Relaxed structures from a DFT study of Fe on Mo's site in free-standing monolayer 2H-MoSe2

They can include metastable forms and reference structures, such as a clean host or a free molecule. Learned potentials proposed many of the starting structures, and made any amorphous part.

A slab (FeMo35Se72, charge -2, net moment 6 μB), relaxed in HSE06:
108
Lattice="19.6876 0 0 -9.8438 17.05 0 0 0 19" pbc="T T F"
Se -1.638 4.803 7.816
Se 1.645 4.762 7.844
Se 3.28 7.589 7.846
Se -4.915 10.42 7.847
Se -1.64 10.425 7.847
Se 1.634 10.423 7.847
Se 4.911 10.415 7.846
Se -6.547 13.247 7.847
Se 3.265 13.248 7.85
Se 6.541 13.244 7.844
Se -3.275 13.258 7.85
Se -0.005 13.257 7.847
Se -8.141 16.067 7.816
Se -4.902 16.097 7.847
Se -1.638 16.097 7.847
Se 4.864 16.067 7.815
Se -0.005 1.933 7.881
Se 3.283 1.891 7.855
Se 6.565 1.892 7.853
Se 9.846 1.892 7.852
Se 13.133 1.887 7.852
Se 16.448 1.871 7.893
Se 4.919 4.74 7.855
Se 8.204 4.735 7.853
Se 11.491 4.733 7.855
Se 14.777 4.732 7.853
Se -3.282 7.594 7.85
Se 0.004 7.598 7.85
Se 6.561 7.579 7.853
Se 9.845 7.577 7.853
Se 13.129 7.577 7.852
Se 8.198 10.42 7.854
Se 11.488 10.418 7.853
Se 9.847 13.261 7.855
Se 1.626 16.095 7.85
Se 8.168 16.089 7.883
Mo 3.334 0.001 9.5
Mo 4.927 2.843 9.5
Mo 8.208 2.84 9.5
Mo 11.489 2.834 9.5
Mo 14.767 2.841 9.5
Mo 1.681 2.895 9.5
Mo -1.624 2.985 9.5
Mo -3.275 5.707 9.5
Mo -0.004 5.713 9.5
Mo 3.279 5.709 9.5
Mo 6.563 5.685 9.5
Mo 9.846 5.682 9.5
Mo 13.134 5.683 9.5
Mo -4.92 8.532 9.5
Mo -1.639 8.541 9.5
Mo 1.643 8.538 9.5
Mo 4.916 8.528 9.5
Mo 8.202 8.523 9.5
Mo 11.488 8.521 9.5
Mo -6.546 11.358 9.5
Mo -3.275 11.365 9.5
Mo -0.003 11.369 9.5
Mo 3.271 11.358 9.5
Mo 6.539 11.355 9.5
Mo 9.845 11.362 9.5
Mo 8.176 14.146 9.5
Mo -8.178 14.162 9.5
Mo -4.908 14.2 9.5
Mo -1.636 14.204 9.5
Mo 1.628 14.199 9.5
Mo 4.893 14.197 9.5
Fe -9.707 16.974 9.499
Mo -3.265 17.04 9.5
Mo -0.006 17.046 9.5
Mo 3.263 17.033 9.5
Mo 6.446 16.965 9.499
Se -0.005 1.933 11.119
Se 3.283 1.891 11.146
Se 6.565 1.892 11.147
Se 9.847 1.892 11.149
Se 13.134 1.887 11.148
Se 16.448 1.871 11.106
Se 4.919 4.74 11.146
Se 8.204 4.735 11.148
Se 11.491 4.733 11.145
Se 14.777 4.732 11.147
Se -3.282 7.594 11.15
Se 6.561 7.579 11.148
Se 9.845 7.577 11.148
Se 13.129 7.577 11.149
Se 8.198 10.42 11.146
Se 11.488 10.418 11.147
Se 9.847 13.261 11.145
Se 1.626 16.095 11.15
Se 8.168 16.09 11.116
Se -1.638 4.802 11.185
Se 1.645 4.762 11.156
Se 0.004 7.598 11.15
Se 3.28 7.589 11.154
Se -4.915 10.42 11.153
Se -1.64 10.425 11.153
Se 1.634 10.423 11.153
Se 4.911 10.415 11.154
Se -6.547 13.247 11.154
Se 3.265 13.248 11.15
Se 6.541 13.244 11.156
Se -3.275 13.258 11.151
Se -0.005 13.257 11.153
Se -8.142 16.068 11.183
Se -4.902 16.096 11.154
Se -1.638 16.097 11.153
Se 4.865 16.068 11.184

A slab (FeMo35Se72, charge -2, net moment 2 μB), relaxed in HSE06:
108
Lattice="19.6876 0 0 -9.8438 17.05 0 0 0 19" pbc="T T F"
Se -1.633 4.765 7.83
Se 1.647 4.764 7.835
Se -3.281 7.582 7.849
Se 3.278 7.585 7.847
Se -4.917 10.416 7.849
Se -1.642 10.418 7.846
Se 1.63 10.417 7.846
Se 4.903 10.409 7.847
Se 3.256 13.246 7.848
Se 6.513 13.228 7.832
Se -6.531 13.25 7.826
Se -0.007 13.252 7.846
Se -4.899 16.094 7.836
Se -1.637 16.096 7.847
Se 1.624 16.091 7.847
Se 4.874 16.077 7.835
Se 0.026 1.908 7.88
Se 3.299 1.905 7.857
Se 6.573 1.892 7.854
Se 9.849 1.891 7.851
Se 13.128 1.884 7.853
Se 16.422 1.871 7.867
Se 4.926 4.746 7.854
Se 8.208 4.738 7.852
Se 11.491 4.734 7.853
Se 14.776 4.729 7.855
Se 0 7.587 7.851
Se 6.563 7.583 7.851
Se 9.847 7.583 7.854
Se 13.128 7.578 7.851
Se 8.196 10.426 7.854
Se 11.485 10.43 7.855
Se -3.273 13.255 7.851
Se 9.831 13.285 7.869
Se -8.194 16.121 7.891
Se 8.17 16.081 7.896
Mo 3.363 0.009 9.5
Fe 0.203 0.145 9.5
Mo 8.213 2.841 9.499
Mo 11.489 2.837 9.5
Mo 14.767 2.833 9.5
Mo -1.657 2.92 9.5
Mo 1.691 2.912 9.5
Mo 4.94 2.851 9.5
Mo -3.271 5.695 9.5
Mo 0.004 5.698 9.5
Mo 3.279 5.704 9.5
Mo 6.568 5.691 9.499
Mo 9.849 5.686 9.499
Mo 13.132 5.684 9.5
Mo -4.919 8.525 9.5
Mo -1.642 8.531 9.499
Mo 1.639 8.532 9.499
Mo 4.914 8.524 9.5
Mo 8.202 8.529 9.5
Mo 11.49 8.529 9.5
Mo -6.545 11.369 9.5
Mo -3.276 11.36 9.499
Mo -0.007 11.362 9.499
Mo 3.263 11.355 9.5
Mo 6.53 11.35 9.5
Mo 9.838 11.369 9.5
Mo -8.136 14.146 9.5
Mo -4.908 14.203 9.5
Mo -1.635 14.203 9.499
Mo 1.622 14.197 9.5
Mo 4.886 14.186 9.5
Mo 8.114 14.156 9.5
Mo -3.266 17.036 9.5
Mo -0.004 17.043 9.499
Mo 3.253 17.03 9.5
Mo 6.482 17.002 9.5
Se 0.026 1.907 11.12
Se 3.299 1.905 11.142
Se 6.573 1.892 11.145
Se 9.849 1.891 11.148
Se 13.128 1.884 11.146
Se 16.423 1.871 11.133
Se 4.926 4.746 11.146
Se 8.208 4.738 11.146
Se 11.491 4.735 11.146
Se 14.776 4.73 11.144
Se -3.28 7.582 11.15
Se -0.001 7.587 11.148
Se 6.563 7.583 11.148
Se 9.847 7.583 11.146
Se 13.128 7.578 11.148
Se -4.916 10.416 11.15
Se 8.196 10.426 11.147
Se 11.485 10.429 11.145
Se -3.273 13.255 11.148
Se 9.831 13.285 11.132
Se -8.194 16.121 11.109
Se 8.17 16.081 11.104
Se -1.633 4.765 11.169
Se 1.647 4.764 11.164
Se 3.278 7.585 11.152
Se -1.642 10.418 11.152
Se 1.629 10.417 11.153
Se 4.903 10.409 11.153
Se 3.256 13.246 11.151
Se 6.513 13.229 11.168
Se -6.53 13.25 11.174
Se -0.008 13.252 11.153
Se -4.899 16.094 11.164
Se -1.637 16.095 11.152
Se 1.624 16.091 11.153
Se 4.874 16.077 11.165

A slab (FeMo35Se72, charge +2), relaxed in rev-vdW-DF2:
108
Lattice="19.8217 0 0 -9.9108 17.1661 0 0 0 19" pbc="T T F"
Se 3.312 1.912 7.815
Se 6.611 1.912 7.826
Se 9.91 1.911 7.823
Se 13.211 1.913 7.822
Se 16.511 1.913 7.811
Se -1.649 4.763 7.82
Se 1.648 4.763 7.822
Se 4.961 4.769 7.825
Se 8.261 4.77 7.826
Se 11.561 4.77 7.825
Se 14.861 4.77 7.823
Se -3.307 7.624 7.828
Se 0 7.625 7.829
Se 3.307 7.623 7.83
Se 6.61 7.627 7.824
Se 9.911 7.627 7.825
Se 13.211 7.628 7.823
Se -4.962 10.491 7.828
Se -1.654 10.489 7.828
Se 1.655 10.488 7.828
Se 4.962 10.49 7.828
Se 8.261 10.484 7.824
Se 11.56 10.485 7.825
Se 9.912 13.342 7.812
Se -6.61 13.356 7.821
Se -3.307 13.354 7.829
Se 0 13.354 7.827
Se 3.308 13.353 7.827
Se 6.611 13.357 7.819
Se -4.961 16.213 7.821
Se -1.655 16.218 7.828
Se 1.655 16.219 7.827
Se 4.962 16.213 7.817
Se 0.002 1.829 7.904
Se -8.324 16.25 7.904
Se 8.329 16.253 7.904
Fe 0.001 0.001 9.499
Mo 3.311 0.015 9.501
Mo 6.596 0.008 9.501
Mo 9.911 0.008 9.5
Mo 13.227 0.008 9.498
Mo 16.513 0.016 9.498
Mo 1.668 2.858 9.501
Mo 4.956 2.862 9.502
Mo 8.261 2.863 9.501
Mo 11.561 2.862 9.499
Mo 14.866 2.862 9.498
Mo 18.154 2.857 9.499
Mo -0.001 5.709 9.501
Mo 3.304 5.708 9.502
Mo 6.609 5.722 9.502
Mo 9.911 5.722 9.501
Mo 13.213 5.723 9.5
Mo 16.517 5.709 9.5
Mo -1.654 8.578 9.501
Mo 1.654 8.577 9.501
Mo 4.962 8.579 9.501
Mo 8.26 8.581 9.501
Mo 11.562 8.581 9.501
Mo 14.859 8.58 9.501
Mo -3.31 11.445 9.501
Mo 0 11.444 9.5
Mo 3.31 11.445 9.5
Mo 9.91 11.444 9.5
Mo 13.202 11.45 9.501
Mo 6.62 11.45 9.5
Mo -4.967 14.312 9.501
Mo -1.655 14.31 9.501
Mo 1.656 14.31 9.499
Mo 4.968 14.313 9.498
Mo 8.271 14.292 9.499
Mo 11.552 14.29 9.5
Se 0 1.828 11.096
Se -8.325 16.25 11.097
Se 8.328 16.252 11.093
Se 3.312 1.912 11.189
Se 6.611 1.912 11.178
Se 9.912 1.911 11.177
Se 13.211 1.912 11.175
Se 16.51 1.912 11.185
Se -1.65 4.762 11.18
Se 1.648 4.762 11.181
Se 4.961 4.769 11.179
Se 8.262 4.769 11.177
Se 11.561 4.769 11.176
Se 14.861 4.769 11.176
Se -3.307 7.624 11.173
Se -0.001 7.625 11.174
Se 3.307 7.623 11.174
Se 6.61 7.628 11.179
Se 9.911 7.627 11.177
Se 13.211 7.628 11.178
Se -4.962 10.491 11.173
Se -1.654 10.489 11.173
Se 1.655 10.489 11.173
Se 4.963 10.491 11.173
Se 8.261 10.485 11.177
Se 11.56 10.485 11.177
Se 9.911 13.343 11.188
Se -6.611 13.356 11.181
Se -3.307 13.354 11.173
Se 0.001 13.355 11.173
Se 3.309 13.355 11.171
Se 6.611 13.358 11.179
Se -4.96 16.213 11.182
Se -1.654 16.218 11.173
Se 1.656 16.219 11.171
Se 4.963 16.213 11.178

A slab (FeMo35Se72, charge +1, net moment 1 μB), relaxed in rev-vdW-DF2:
108
Lattice="19.8217 0 0 -9.9108 17.1661 0 0 0 19" pbc="T T F"
Se 3.333 1.924 7.811
Se 6.619 1.911 7.827
Se 9.914 1.909 7.825
Se 13.212 1.907 7.824
Se 16.515 1.902 7.816
Se -1.64 4.744 7.822
Se 1.652 4.762 7.813
Se 4.964 4.777 7.827
Se 8.264 4.771 7.826
Se 11.565 4.77 7.826
Se 14.867 4.764 7.827
Se -3.305 7.618 7.829
Se -0.001 7.618 7.831
Se 3.304 7.625 7.827
Se 6.61 7.632 7.825
Se 9.913 7.631 7.826
Se 13.214 7.629 7.825
Se -4.966 10.495 7.829
Se -1.659 10.486 7.827
Se 1.647 10.485 7.827
Se 4.954 10.488 7.826
Se 8.257 10.489 7.824
Se 11.559 10.494 7.827
Se 3.298 13.348 7.827
Se 6.597 13.349 7.817
Se -6.622 13.374 7.821
Se -3.314 13.355 7.831
Se -0.006 13.35 7.827
Se 9.905 13.352 7.816
Se -4.961 16.216 7.813
Se -1.656 16.215 7.827
Se 1.649 16.213 7.827
Se 4.948 16.205 7.817
Se 0.022 1.796 7.915
Se 8.297 16.235 7.889
Se -8.344 16.288 7.915
Mo 3.344 0.043 9.5
Mo 6.6 0 9.5
Mo 9.91 0.003 9.5
Mo 13.217 0 9.499
Mo 16.497 -0.001 9.498
Mo 18.158 2.842 9.499
Mo 1.708 2.873 9.5
Mo 4.971 2.87 9.5
Mo 8.267 2.864 9.5
Mo 11.565 2.861 9.5
Mo 14.867 2.854 9.499
Mo 0.005 5.699 9.5
Mo 3.3 5.715 9.5
Mo 6.614 5.728 9.5
Mo 9.915 5.724 9.5
Mo 13.217 5.722 9.5
Mo 16.526 5.702 9.5
Mo -1.655 8.576 9.5
Mo 1.652 8.577 9.5
Mo 4.957 8.58 9.499
Mo 8.261 8.586 9.499
Mo 11.564 8.585 9.5
Mo 14.861 8.58 9.5
Mo -3.312 11.444 9.5
Mo -0.005 11.441 9.5
Mo 3.302 11.441 9.499
Mo 6.608 11.446 9.498
Mo 9.904 11.449 9.499
Mo 13.202 11.461 9.499
Mo -4.973 14.321 9.5
Mo -1.657 14.309 9.5
Mo 1.648 14.305 9.499
Mo 4.954 14.305 9.498
Mo 8.248 14.288 9.498
Mo 11.54 14.304 9.499
Fe 9.832 17.12 9.498
Se 0.021 1.795 11.083
Se 8.297 16.235 11.108
Se -8.345 16.287 11.082
Se 3.332 1.924 11.189
Se 6.619 1.91 11.173
Se 9.915 1.909 11.175
Se 13.213 1.906 11.174
Se 16.515 1.901 11.181
Se -1.64 4.744 11.177
Se 1.652 4.762 11.187
Se 4.964 4.777 11.173
Se 8.265 4.772 11.174
Se 11.565 4.769 11.173
Se 14.867 4.763 11.172
Se -3.305 7.618 11.17
Se -0.001 7.618 11.169
Se 3.304 7.625 11.172
Se 6.611 7.632 11.174
Se 9.913 7.631 11.173
Se 13.214 7.629 11.174
Se -4.966 10.495 11.17
Se -1.658 10.487 11.172
Se 1.648 10.486 11.172
Se 4.954 10.488 11.171
Se 8.257 10.49 11.173
Se 11.559 10.494 11.172
Se 3.298 13.348 11.171
Se 6.597 13.349 11.179
Se -6.622 13.374 11.177
Se -3.314 13.355 11.168
Se -0.006 13.35 11.172
Se 9.904 13.352 11.181
Se -4.961 16.216 11.187
Se -1.655 16.215 11.173
Se 1.649 16.213 11.171
Se 4.948 16.205 11.18

A slab (FeMo35Se72, net moment 2 μB), relaxed in rev-vdW-DF2:
108
Lattice="19.8217 0 0 -9.9108 17.1661 0 0 0 19" pbc="T T F"
Se 3.323 1.923 7.815
Se 6.615 1.906 7.829
Se 9.916 1.906 7.826
Se 13.222 1.903 7.828
Se 16.531 1.9 7.829
Se -1.641 4.775 7.817
Se 1.653 4.777 7.815
Se 4.961 4.774 7.828
Se 8.263 4.767 7.828
Se 11.569 4.765 7.828
Se 14.874 4.764 7.828
Se -3.303 7.63 7.829
Se 0.001 7.634 7.829
Se 3.305 7.631 7.827
Se 6.609 7.629 7.826
Se 9.914 7.627 7.828
Se 13.219 7.626 7.826
Se -4.96 10.495 7.828
Se -1.656 10.494 7.827
Se 1.649 10.492 7.827
Se 4.955 10.489 7.827
Se 8.256 10.483 7.828
Se 11.568 10.485 7.829
Se 3.301 13.349 7.829
Se 6.6 13.347 7.815
Se 9.907 13.327 7.814
Se -6.619 13.367 7.815
Se -3.315 13.358 7.833
Se -0.005 13.353 7.827
Se -4.974 16.215 7.815
Se -1.658 16.214 7.828
Se 1.652 16.212 7.828
Se 4.955 16.201 7.817
Se 0.013 1.864 7.896
Se 8.305 16.225 7.897
Se -8.393 16.29 7.948
Mo 3.331 0.039 9.5
Mo 9.91 0 9.5
Fe 19.709 0.067 9.5
Mo -1.648 2.886 9.5
Mo 1.71 2.893 9.5
Mo 4.967 2.867 9.5
Mo 8.266 2.859 9.5
Mo 11.569 2.856 9.5
Mo 14.875 2.857 9.499
Mo -3.295 5.719 9.5
Mo 0.003 5.722 9.5
Mo 3.301 5.725 9.5
Mo 6.612 5.724 9.5
Mo 9.916 5.719 9.5
Mo 13.222 5.719 9.5
Mo -4.956 8.584 9.5
Mo -1.653 8.587 9.5
Mo 1.654 8.586 9.5
Mo 4.957 8.582 9.5
Mo 8.259 8.578 9.5
Mo 11.568 8.578 9.5
Mo -3.309 11.446 9.5
Mo -0.003 11.446 9.5
Mo 3.302 11.441 9.5
Mo 6.603 11.445 9.5
Mo 9.911 11.432 9.5
Mo -6.609 11.457 9.5
Mo 8.262 14.239 9.5
Mo -4.976 14.318 9.5
Mo -1.656 14.308 9.5
Mo 1.648 14.304 9.499
Mo 4.957 14.303 9.5
Mo 11.541 14.262 9.5
Mo 6.587 17.15 9.499
Mo -3.315 17.161 9.5
Mo 3.311 17.161 9.499
Se 0.013 1.864 11.103
Se 8.305 16.225 11.102
Se -8.392 16.29 11.052
Se 3.323 1.923 11.185
Se 6.615 1.906 11.171
Se 9.916 1.906 11.173
Se 13.222 1.903 11.171
Se 16.531 1.9 11.17
Se -1.642 4.774 11.182
Se 1.653 4.777 11.185
Se 4.961 4.774 11.172
Se 8.263 4.767 11.172
Se 11.569 4.765 11.171
Se 14.874 4.764 11.171
Se -3.303 7.63 11.171
Se 0.001 7.634 11.17
Se 3.305 7.631 11.173
Se 6.609 7.629 11.173
Se 9.914 7.626 11.172
Se 13.219 7.626 11.173
Se -4.96 10.495 11.171
Se -1.656 10.494 11.172
Se 1.649 10.492 11.172
Se 4.955 10.489 11.173
Se 8.256 10.483 11.171
Se 11.568 10.485 11.171
Se 3.3 13.349 11.17
Se 6.6 13.347 11.185
Se 9.907 13.327 11.186
Se -6.619 13.367 11.185
Se -3.315 13.358 11.167
Se -0.005 13.353 11.172
Se -4.974 16.215 11.185
Se -1.658 16.214 11.171
Se 1.652 16.212 11.17
Se 4.955 16.201 11.182

A slab (FeMo35Se72, charge -1, net moment 3 μB), relaxed in rev-vdW-DF2:
108
Lattice="19.8217 0 0 -9.9108 17.1661 0 0 0 19" pbc="T T F"
Se 3.311 1.911 7.826
Se 6.608 1.903 7.832
Se 9.91 1.905 7.828
Se 13.213 1.904 7.83
Se 16.512 1.912 7.824
Se -1.645 4.777 7.813
Se 1.646 4.777 7.814
Se 4.953 4.771 7.832
Se 8.257 4.767 7.831
Se 11.564 4.768 7.83
Se 14.869 4.772 7.83
Se -3.301 7.631 7.828
Se 0 7.633 7.831
Se 3.302 7.631 7.829
Se 6.605 7.631 7.829
Se 9.911 7.631 7.831
Se 13.217 7.631 7.829
Se -4.953 10.491 7.829
Se -1.651 10.491 7.827
Se 1.65 10.491 7.827
Se 4.953 10.491 7.828
Se 8.255 10.491 7.831
Se 11.567 10.491 7.831
Se -3.301 13.35 7.831
Se 0 13.35 7.827
Se 3.3 13.349 7.83
Se 9.911 13.343 7.825
Se -6.597 13.353 7.813
Se 6.597 13.352 7.812
Se -4.952 16.203 7.814
Se -1.652 16.21 7.829
Se 1.651 16.21 7.827
Se 4.951 16.203 7.811
Se 0 1.844 7.918
Se -8.314 16.245 7.918
Se 8.315 16.245 7.916
Fe 0 0 9.499
Mo 3.36 0.014 9.502
Mo 16.462 0.013 9.498
Mo 1.692 2.903 9.501
Mo 4.961 2.864 9.502
Mo 8.261 2.858 9.501
Mo 11.561 2.858 9.5
Mo 14.861 2.864 9.499
Mo 18.13 2.903 9.5
Mo -3.293 5.727 9.5
Mo 0 5.723 9.501
Mo 3.293 5.727 9.502
Mo 6.605 5.725 9.502
Mo 9.911 5.722 9.501
Mo 13.216 5.725 9.5
Mo -4.953 8.585 9.501
Mo -1.652 8.587 9.501
Mo 1.652 8.587 9.501
Mo 4.953 8.585 9.501
Mo 8.255 8.583 9.501
Mo 11.566 8.583 9.501
Mo -3.3 11.441 9.501
Mo 0 11.444 9.501
Mo 3.3 11.441 9.5
Mo 9.911 11.438 9.5
Mo -6.598 11.451 9.501
Mo 6.598 11.451 9.5
Mo 8.243 14.25 9.499
Mo 11.579 14.25 9.501
Mo -4.955 14.305 9.501
Mo -1.648 14.303 9.501
Mo 1.648 14.303 9.5
Mo 4.955 14.305 9.499
Mo -3.305 17.154 9.501
Mo 0 17.163 9.5
Mo 3.305 17.154 9.499
Se -0.001 1.842 11.082
Se -8.316 16.245 11.083
Se 8.315 16.245 11.081
Se 3.31 1.911 11.177
Se 6.609 1.903 11.171
Se 9.911 1.904 11.173
Se 13.213 1.903 11.169
Se 16.511 1.911 11.174
Se -1.646 4.776 11.188
Se 1.645 4.777 11.189
Se 4.953 4.772 11.171
Se 8.258 4.767 11.171
Se 11.564 4.767 11.17
Se 14.869 4.771 11.17
Se -3.302 7.631 11.173
Se 0 7.633 11.171
Se 3.302 7.631 11.173
Se 6.605 7.631 11.173
Se 9.911 7.631 11.171
Se 13.217 7.631 11.173
Se -4.953 10.491 11.173
Se -1.65 10.491 11.174
Se 1.65 10.492 11.174
Se 4.953 10.492 11.173
Se 8.255 10.491 11.17
Se 11.567 10.491 11.17
Se -3.3 13.35 11.171
Se 0 13.35 11.174
Se 3.301 13.35 11.169
Se 9.91 13.343 11.176
Se -6.597 13.353 11.189
Se 6.597 13.353 11.187
Se -4.951 16.203 11.189
Se -1.651 16.21 11.173
Se 1.652 16.21 11.172
Se 4.952 16.203 11.187

A slab (FeMo35Se72, charge -2, net moment 4 μB), relaxed in rev-vdW-DF2:
108
Lattice="19.8217 0 0 -9.9108 17.1661 0 0 0 19" pbc="T T F"
Se 3.314 1.914 7.831
Se 6.612 1.904 7.831
Se 9.915 1.904 7.829
Se 13.22 1.9 7.83
Se 16.528 1.895 7.834
Se -1.642 4.777 7.814
Se 1.65 4.784 7.812
Se 4.955 4.775 7.831
Se 8.261 4.769 7.832
Se 11.569 4.768 7.831
Se 14.877 4.766 7.831
Se -3.3 7.631 7.828
Se -0.001 7.635 7.83
Se 3.3 7.634 7.827
Se 6.606 7.635 7.83
Se 9.914 7.635 7.831
Se 13.219 7.632 7.829
Se -4.952 10.493 7.828
Se -1.652 10.49 7.825
Se 1.645 10.49 7.826
Se 4.945 10.489 7.825
Se 8.255 10.498 7.83
Se 11.566 10.5 7.831
Se -3.3 13.349 7.83
Se -0.004 13.346 7.825
Se 3.292 13.345 7.827
Se 6.586 13.343 7.816
Se -6.595 13.356 7.814
Se 9.905 13.364 7.832
Se -4.944 16.203 7.811
Se -1.65 16.207 7.827
Se 1.645 16.204 7.825
Se 4.938 16.198 7.816
Se 0.014 1.873 7.885
Se -8.286 16.242 7.887
Se 8.249 16.206 7.862
Mo 3.37 0.008 9.5
Fe 0.116 0.066 9.5
Mo -1.672 2.904 9.5
Mo 1.692 2.915 9.5
Mo 4.966 2.867 9.5
Mo 8.266 2.859 9.5
Mo 11.567 2.857 9.5
Mo 14.871 2.858 9.499
Mo -3.289 5.728 9.5
Mo 0.003 5.729 9.5
Mo 3.295 5.734 9.5
Mo 6.608 5.728 9.5
Mo 9.915 5.725 9.5
Mo 13.222 5.725 9.5
Mo -4.95 8.586 9.5
Mo -1.652 8.589 9.5
Mo 1.65 8.589 9.5
Mo 4.949 8.586 9.5
Mo 8.258 8.588 9.5
Mo 11.569 8.588 9.5
Mo -3.299 11.441 9.5
Mo -0.004 11.442 9.5
Mo 3.293 11.439 9.499
Mo 6.585 11.44 9.499
Mo 9.91 11.449 9.499
Mo -6.595 11.454 9.5
Mo -8.234 14.265 9.499
Mo -4.949 14.305 9.5
Mo -1.648 14.301 9.5
Mo 1.641 14.298 9.499
Mo 4.939 14.296 9.499
Mo 8.223 14.26 9.498
Mo 3.29 17.149 9.499
Mo -3.299 17.153 9.5
Mo -0.001 17.16 9.5
Mo 6.55 17.155 9.499
Se 0.013 1.873 11.114
Se -8.285 16.242 11.112
Se 8.251 16.207 11.133
Se 3.314 1.914 11.169
Se 6.612 1.904 11.169
Se 9.916 1.904 11.17
Se 13.22 1.9 11.169
Se 16.528 1.894 11.165
Se -1.642 4.777 11.186
Se 1.65 4.783 11.188
Se 4.955 4.774 11.169
Se 8.261 4.769 11.169
Se 11.57 4.767 11.168
Se 14.876 4.766 11.168
Se -3.3 7.631 11.172
Se -0.001 7.635 11.171
Se 3.3 7.634 11.173
Se 6.606 7.635 11.17
Se 9.914 7.635 11.168
Se 13.219 7.632 11.171
Se -4.952 10.493 11.172
Se -1.652 10.491 11.174
Se 1.646 10.49 11.174
Se 4.945 10.49 11.174
Se 8.255 10.498 11.169
Se 11.566 10.5 11.168
Se -3.3 13.349 11.17
Se -0.003 13.347 11.174
Se 3.292 13.345 11.171
Se 6.587 13.344 11.181
Se -6.596 13.356 11.186
Se 9.904 13.365 11.166
Se -4.944 16.204 11.189
Se -1.65 16.207 11.173
Se 1.646 16.204 11.174
Se 4.938 16.198 11.182
